Relaxed structures: Ir(111) on CaSnO3(001) (orthorhombic perovskite structure)

The metal film is strained to fit the substrate, and the learned potential PET-MAD placed it. DFT then relaxed the substrate's upper half and the film's two nearest planes, with the rest of the film rigid.

The substrate's slab alone (16 Ca, 48 O and 16 Sn atoms), relaxed in r2SCAN+rVV10:
80
Lattice="5.6703 7.8699 0 -5.6703 7.8699 0 0 0 29.6159" pbc="T T F"
O -0.964 3.852 5.5
O -0.965 7.945 5.5
O 4.706 7.945 5.5
O -0.964 11.722 5.5
O -3.133 5.899 5.723
O 2.537 5.899 5.723
Ca 0.145 5.899 5.983
Ca 0.145 13.769 5.983
Ca 0.12 1.964 6.239
Ca 0.12 9.834 6.239
Sn -2.663 4.014 6.45
Sn -2.663 11.884 6.45
Sn -2.663 7.784 6.45
Sn 3.007 7.784 6.45
O -3.16 9.834 6.548
O 2.511 9.834 6.548
O 1.186 4.285 7.424
O -4.485 7.514 7.425
O 1.186 7.514 7.425
O 1.186 12.154 7.424
O -1.792 4.288 8.237
O -1.792 7.513 8.238
O 3.878 7.513 8.238
O -1.792 12.158 8.237
O -0.253 1.965 8.521
O -0.253 9.835 8.521
Sn 0.017 3.926 9.112
Sn -5.653 7.876 9.113
Sn 0.017 7.875 9.113
Sn 0.017 11.796 9.112
Ca -3.151 5.899 9.153
Ca 2.519 5.899 9.153
Ca -2.563 9.836 9.19
Ca 3.108 9.836 9.19
O 0.235 5.901 9.661
O 0.235 13.771 9.661
O 1.697 3.507 10.229
O -3.973 8.297 10.229
O 1.697 8.297 10.229
O 1.697 11.377 10.229
O -1.14 3.489 10.811
O -1.139 8.311 10.811
O 4.532 8.31 10.816
O -1.138 11.361 10.817
O -2.598 5.901 11.375
O 3.08 5.902 11.378
Ca 0.281 1.97 11.842
Ca 0.284 9.828 11.837
Sn -2.812 3.924 11.928
Ca -0.313 5.906 11.89
Sn -2.812 7.88 11.927
Sn 2.858 7.876 11.932
Sn -2.814 11.798 11.933
Ca -0.307 13.767 11.892
O -3.089 9.839 12.524
O 2.585 9.835 12.524
O 1.042 4.287 12.799
O -4.619 7.512 12.802
O 1.045 7.519 12.8
O 1.052 12.155 12.805
O -1.65 4.289 13.614
O -1.643 7.508 13.606
O 4.032 7.52 13.623
O -1.644 12.154 13.62
O -0.317 1.978 14.499
O -0.333 9.828 14.519
Sn 0.174 4.032 14.589
Sn -5.484 7.803 14.583
Sn 0.172 7.777 14.593
Sn 0.182 11.871 14.589
Ca 2.967 9.829 14.804
Ca -2.71 9.856 14.803
Ca -2.723 5.899 15.05
Ca 3.026 5.908 15.085
O -0.322 5.909 15.323
O -0.244 13.771 15.31
O 1.874 3.883 15.539
O 1.882 7.933 15.533
O -3.785 7.969 15.533
O 1.883 11.706 15.542

The substrate's slab alone (16 Ca, 48 O and 16 Sn atoms), relaxed in r2SCAN+rVV10:
80
Lattice="5.6703 7.8699 0 -5.6703 7.8699 0 0 0 29.6159" pbc="T T F"
O -0.964 3.852 5.5
O -0.965 7.945 5.5
O 4.706 7.945 5.5
O -0.964 11.722 5.5
O -3.133 5.899 5.723
O 2.537 5.899 5.723
Ca 0.145 5.899 5.983
Ca 0.145 13.769 5.983
Ca 0.12 1.964 6.239
Ca 0.12 9.834 6.239
Sn -2.663 4.014 6.45
Sn -2.663 11.884 6.45
Sn -2.663 7.784 6.45
Sn 3.007 7.784 6.45
O -3.16 9.834 6.548
O 2.511 9.834 6.548
O 1.186 4.285 7.424
O -4.485 7.514 7.425
O 1.186 7.514 7.425
O 1.186 12.154 7.424
O -1.792 4.288 8.237
O -1.792 7.513 8.238
O 3.878 7.513 8.238
O -1.792 12.158 8.237
O -0.253 1.965 8.521
O -0.253 9.835 8.521
Sn 0.017 3.926 9.112
Sn -5.653 7.876 9.113
Sn 0.017 7.875 9.113
Sn 0.017 11.796 9.112
Ca -3.151 5.899 9.153
Ca 2.519 5.899 9.153
Ca -2.563 9.836 9.19
Ca 3.108 9.836 9.19
O 0.235 5.901 9.661
O 0.235 13.771 9.661
O 1.697 3.507 10.229
O -3.973 8.297 10.229
O 1.697 8.297 10.229
O 1.697 11.377 10.229
O -1.137 3.491 10.815
O -1.137 8.311 10.815
O 4.533 8.311 10.815
O -1.138 11.361 10.815
O -2.594 5.901 11.375
O 3.076 5.901 11.375
Ca 0.279 1.966 11.85
Ca 0.279 9.836 11.85
Sn -2.813 3.925 11.928
Ca -0.311 5.901 11.89
Sn -2.813 7.877 11.928
Sn 2.857 7.877 11.928
Sn -2.813 11.795 11.928
Ca -0.311 13.771 11.89
O -3.088 9.836 12.524
O 2.583 9.836 12.524
O 1.049 4.291 12.804
O -4.621 7.511 12.804
O 1.049 7.511 12.804
O 1.049 12.161 12.804
O -1.643 4.288 13.614
O -1.643 7.515 13.614
O 4.027 7.515 13.614
O -1.643 12.158 13.614
O -0.322 1.966 14.498
O -0.322 9.836 14.498
Sn 0.178 4.016 14.592
Sn -5.492 7.786 14.591
Sn 0.178 7.786 14.591
Sn 0.178 11.886 14.592
Ca -2.71 9.836 14.803
Ca 2.961 9.836 14.803
Ca -2.685 5.901 15.055
Ca 2.986 5.901 15.055
O -0.292 5.901 15.319
O -0.292 13.771 15.319
O 1.878 3.855 15.54
O -3.793 7.948 15.54
O 1.878 7.948 15.54
O 1.878 11.725 15.54

The strained film alone (56 Ir atoms), relaxed in r2SCAN+rVV10:
56
Lattice="5.6703 7.8699 0 -5.6703 7.8699 0 0 0 29.6159" pbc="T T F"
Ir -0.889 2.431 17.866
Ir 1.541 3.556 17.866
Ir -2.914 4.118 17.866
Ir -0.484 5.242 17.866
Ir 1.946 6.366 17.866
Ir -2.509 6.928 17.866
Ir 4.377 7.49 17.866
Ir -0.079 8.053 17.866
Ir -4.534 8.615 17.866
Ir 2.351 9.177 17.866
Ir -2.104 9.739 17.866
Ir 0.326 10.863 17.866
Ir -1.699 12.55 17.866
Ir 0.731 13.674 17.866
Ir -0.396 0.931 20.036
Ir 0.009 3.742 20.036
Ir 2.44 4.866 20.036
Ir -2.016 5.428 20.036
Ir 0.415 6.553 20.036
Ir -4.041 7.115 20.036
Ir 2.845 7.677 20.036
Ir -1.611 8.239 20.036
Ir 0.819 9.363 20.036
Ir -3.636 9.925 20.036
Ir 3.25 10.488 20.036
Ir -1.206 11.05 20.036
Ir 1.225 12.174 20.036
Ir -0.801 13.86 20.036
Ir 0.504 2.241 22.205
Ir -1.521 3.928 22.205
Ir 0.909 5.052 22.205
Ir -3.546 5.614 22.205
Ir 3.339 6.176 22.205
Ir -1.116 6.738 22.205
Ir 1.314 7.862 22.205
Ir -3.141 8.425 22.205
Ir 3.744 8.987 22.205
Ir -0.711 9.549 22.205
Ir 1.719 10.673 22.205
Ir -2.736 11.235 22.205
Ir -0.306 12.36 22.205
Ir 0.099 15.17 22.205
Ir -0.981 2.429 24.419
Ir 1.449 3.553 24.419
Ir -0.576 5.239 24.419
Ir 1.854 6.364 24.419
Ir -2.601 6.926 24.419
Ir 4.284 7.488 24.419
Ir -0.171 8.05 24.419
Ir -4.627 8.612 24.419
Ir 2.259 9.174 24.419
Ir -2.196 9.736 24.419
Ir 0.234 10.861 24.419
Ir 2.664 11.985 24.419
Ir -1.791 12.547 24.419
Ir 0.639 13.671 24.419
